Relaxed crystal structures

IrSbSe4 (C2/m), relaxed in r2SCAN:
{"group": "C2/m", "cell": {"a": 13.824, "b": 3.773, "c": 6.527, "beta": 116.24}, "sites": [["Ir", "2a", 0, 0, 0], ["Sb", "2d", 0, 0.5, 0.5], ["Se", "4i", 0.12, 0, 0.8057], ["Se", "4i", 0.3915, 0, 0.7493]]}
